Relaxed structures: Im-3m Li(110) on P63/mmc Ti2InN(0001)

14 cells of Li(110) on 15 of Ti2InN(0001), with [1-15] along [1-210]; the film is strained by +2.1% and +0.0% in the plane and −0.9% along its normal. The learned potential PET-MAD placed the film on the substrate, for up to three pairs of terminations. DFT then relaxed up to 6 Å on each side of the interface, with the rest of the substrate held and the rest of the film rigid, and the same atoms of each slab alone.

The interface (In30Li70N30Ti60), relaxed in r2SCAN+rVV10:
190
Lattice="-4.5974 -7.9629 0 10.7273 -7.9629 0 0 0 38.4" pbc="T T F"
In 6.122 -14.169 7.301
In 1.524 -11.514 7.301
In 4.589 -11.514 7.301
In 7.654 -11.514 7.301
In -3.073 -8.86 7.301
In -0.008 -8.86 7.301
In 3.057 -8.86 7.301
In 6.122 -8.86 7.301
In 9.187 -8.86 7.301
In -1.541 -6.206 7.301
In 1.524 -6.206 7.301
In 4.589 -6.206 7.301
In 7.654 -6.206 7.301
In -0.008 -3.551 7.301
In 3.057 -3.551 7.301
Ti 3.062 -12.391 9.756
Ti 6.126 -12.391 9.756
Ti -1.536 -9.737 9.756
Ti 1.529 -9.737 9.756
Ti 4.594 -9.737 9.756
Ti 7.659 -9.737 9.756
Ti -3.068 -7.083 9.756
Ti -0.003 -7.083 9.756
Ti 3.062 -7.083 9.756
Ti 6.126 -7.083 9.756
Ti 9.191 -7.083 9.756
Ti -1.536 -4.428 9.756
Ti 1.529 -4.428 9.756
Ti 4.594 -4.428 9.756
Ti -0.003 -1.774 9.756
N 4.593 -13.275 10.866
N 7.658 -13.275 10.866
N -0.004 -10.62 10.866
N 3.061 -10.62 10.866
N 6.126 -10.62 10.866
N 9.191 -10.62 10.866
N -1.537 -7.966 10.866
N 1.528 -7.966 10.866
N 4.593 -7.966 10.866
N 7.658 -7.966 10.866
N 10.723 -7.966 10.866
N -0.004 -5.312 10.866
N 3.061 -5.312 10.866
N 6.126 -5.312 10.866
N 1.528 -2.658 10.866
Ti 6.127 -14.16 11.967
Ti 1.529 -11.506 11.967
Ti 4.594 -11.506 11.967
Ti 7.659 -11.506 11.967
Ti -3.068 -8.851 11.967
Ti -0.003 -8.851 11.967
Ti 3.062 -8.851 11.967
Ti 6.127 -8.851 11.967
Ti 9.192 -8.851 11.967
Ti -1.536 -6.197 11.967
Ti 1.529 -6.197 11.967
Ti 4.594 -6.197 11.967
Ti 7.659 -6.197 11.967
Ti -0.003 -3.543 11.967
Ti 3.062 -3.543 11.967
In 3.065 -12.387 14.323
In 6.13 -12.387 14.323
In -1.532 -9.732 14.323
In 1.533 -9.732 14.323
In 4.597 -9.732 14.323
In 7.662 -9.732 14.323
In -3.065 -7.078 14.323
In 0 -7.078 14.323
In 3.065 -7.078 14.323
In 6.13 -7.078 14.323
In 9.195 -7.078 14.323
In -1.532 -4.424 14.323
In 1.533 -4.424 14.323
In 4.597 -4.424 14.323
In 0 -1.77 14.323
Ti 6.134 -14.155 16.711
Ti 1.527 -11.518 16.711
Ti 4.6 -11.503 16.71
Ti 7.669 -11.499 16.704
Ti -3.062 -8.859 16.711
Ti -0.004 -8.87 16.706
Ti 3.065 -8.859 16.707
Ti 6.135 -8.847 16.708
Ti 9.201 -8.837 16.71
Ti -1.532 -6.203 16.703
Ti 1.532 -6.209 16.706
Ti 4.598 -6.206 16.711
Ti 7.664 -6.189 16.713
Ti 3.064 -3.559 16.712
Ti 0.004 -3.543 16.706
N 6.133 -15.913 17.815
N 4.601 -13.257 17.815
N -0.003 -10.645 17.809
N 3.065 -10.618 17.805
N 6.14 -10.613 17.804
N -1.533 -7.987 17.801
N 1.526 -7.978 17.795
N 4.598 -7.97 17.806
N 7.673 -7.954 17.811
N -3.058 -5.311 17.803
N -0.007 -5.32 17.797
N 3.058 -5.328 17.808
N 6.132 -5.318 17.817
N 1.528 -2.665 17.812
N -1.527 -2.646 17.803
Ti 3.062 -12.369 18.915
Ti 6.155 -12.376 18.901
Ti -1.532 -9.779 18.903
Ti 1.522 -9.745 18.894
Ti 4.613 -9.736 18.902
Ti 7.675 -9.723 18.903
Ti -3.046 -7.083 18.897
Ti -0.017 -7.097 18.881
Ti 3.055 -7.104 18.904
Ti 6.136 -7.095 18.911
Ti 9.196 -7.041 18.917
Ti 4.589 -4.472 18.917
Ti -1.533 -4.416 18.89
Ti 1.506 -4.441 18.891
Ti -0.009 -1.746 18.896
Li 4.904 -12.106 21.446
Li 7.916 -11.394 21.43
Li 0.458 -11.096 21.444
Li 3.162 -9.927 21.421
Li 6.104 -9.045 21.423
Li 9.015 -8.36 21.448
Li 1.299 -7.787 21.412
Li 4.343 -6.785 21.44
Li 7.098 -5.798 21.449
Li -0.775 -5.667 21.448
Li 6.719 -14.381 21.459
Li -1.824 -8.671 21.476
Li 2.494 -4.652 21.474
Li 0.298 -2.711 21.485
Li 4.686 -14.117 23.938
Li 2.743 -11.78 23.935
Li 0.558 -0.511 23.924
Li 7.557 -12.989 24.012
Li 5.611 -10.708 23.989
Li 8.462 -9.69 24.032
Li 0.789 -9.484 23.996
Li 3.67 -8.425 23.971
Li 6.535 -7.403 24
Li 1.706 -6.166 23.982
Li 4.614 -5.077 23.978
Li 2.599 -2.785 23.961
Li -1.186 -7.25 24.063
Li -0.301 -3.966 24.064
Li 5.183 -12.433 26.413
Li 0.367 -11.296 26.413
Li 8.029 -11.296 26.413
Li 3.213 -10.158 26.413
Li -1.604 -9.021 26.413
Li 6.059 -9.021 26.413
Li 1.242 -7.883 26.413
Li 8.905 -7.883 26.413
Li -3.574 -6.746 26.413
Li 4.088 -6.746 26.413
Li -0.728 -5.608 26.413
Li 6.934 -5.608 26.413
Li 2.118 -4.47 26.413
Li 0.148 -2.195 26.413
Li 4.743 -14.135 28.814
Li 7.589 -12.997 28.814
Li 2.773 -11.86 28.814
Li 5.619 -10.722 28.814
Li 0.802 -9.585 28.814
Li 8.465 -9.585 28.814
Li 3.648 -8.447 28.814
Li -1.168 -7.309 28.814
Li 6.494 -7.309 28.814
Li 1.678 -6.172 28.814
Li 4.524 -5.034 28.814
Li -0.292 -3.897 28.814
Li 2.554 -2.759 28.814
Li 0.583 -0.484 28.814
Li 5.167 -12.42 31.161
Li 0.35 -11.283 31.161
Li 8.013 -11.283 31.161
Li 3.196 -10.145 31.161
Li -1.62 -9.007 31.161
Li 6.042 -9.007 31.161
Li 1.226 -7.87 31.161
Li 8.888 -7.87 31.161
Li -3.59 -6.732 31.161
Li 4.072 -6.732 31.161
Li -0.744 -5.595 31.161
Li 6.918 -5.595 31.161
Li 2.102 -4.457 31.161
Li 0.132 -2.182 31.161

The strained slab of Im-3m Li(110) alone (Li70), relaxed in r2SCAN+rVV10:
70
Lattice="-4.5974 -7.9629 0 10.7273 -7.9629 0 0 0 23.04" pbc="T T F"
Li 5.166 -12.422 6.775
Li 0.35 -11.284 6.775
Li 8.012 -11.284 6.775
Li 3.196 -10.147 6.775
Li -1.62 -9.009 6.775
Li 6.042 -9.009 6.775
Li 1.226 -7.872 6.775
Li 8.888 -7.872 6.775
Li -3.591 -6.734 6.775
Li 4.072 -6.734 6.775
Li -0.745 -5.597 6.775
Li 6.918 -5.596 6.775
Li 2.101 -4.459 6.775
Li 0.131 -2.184 6.775
Li 4.742 -14.137 9.121
Li 7.588 -12.999 9.121
Li 2.771 -11.861 9.121
Li 5.617 -10.724 9.121
Li 0.801 -9.586 9.121
Li 8.463 -9.586 9.121
Li 3.647 -8.449 9.121
Li -1.169 -7.311 9.121
Li 6.493 -7.311 9.121
Li 1.677 -6.174 9.121
Li 4.523 -5.036 9.121
Li -0.293 -3.899 9.121
Li 2.553 -2.761 9.121
Li 0.582 -0.486 9.121
Li 5.184 -12.436 11.517
Li 0.367 -11.299 11.517
Li 8.03 -11.299 11.517
Li 3.213 -10.161 11.517
Li -1.603 -9.024 11.517
Li 6.059 -9.024 11.517
Li 1.243 -7.886 11.517
Li 8.905 -7.886 11.517
Li -3.573 -6.748 11.517
Li 4.089 -6.748 11.517
Li -0.727 -5.611 11.517
Li 6.935 -5.611 11.517
Li 2.119 -4.473 11.517
Li 0.149 -2.198 11.517
Li 4.744 -14.138 13.918
Li 7.59 -13 13.918
Li 2.773 -11.863 13.918
Li 5.619 -10.725 13.918
Li 0.803 -9.588 13.918
Li 8.465 -9.588 13.918
Li 3.649 -8.45 13.918
Li -1.167 -7.312 13.918
Li 6.495 -7.312 13.918
Li 1.679 -6.175 13.918
Li 4.525 -5.037 13.918
Li -0.292 -3.9 13.918
Li 2.554 -2.762 13.918
Li 0.584 -0.487 13.918
Li 5.167 -12.423 16.265
Li 0.351 -11.286 16.265
Li 8.013 -11.286 16.265
Li 3.197 -10.148 16.265
Li -1.619 -9.01 16.265
Li 6.043 -9.01 16.265
Li 1.227 -7.873 16.265
Li 8.889 -7.873 16.265
Li -3.59 -6.735 16.265
Li 4.073 -6.735 16.265
Li -0.743 -5.598 16.265
Li 6.919 -5.598 16.265
Li 2.103 -4.46 16.265
Li 0.132 -2.185 16.265
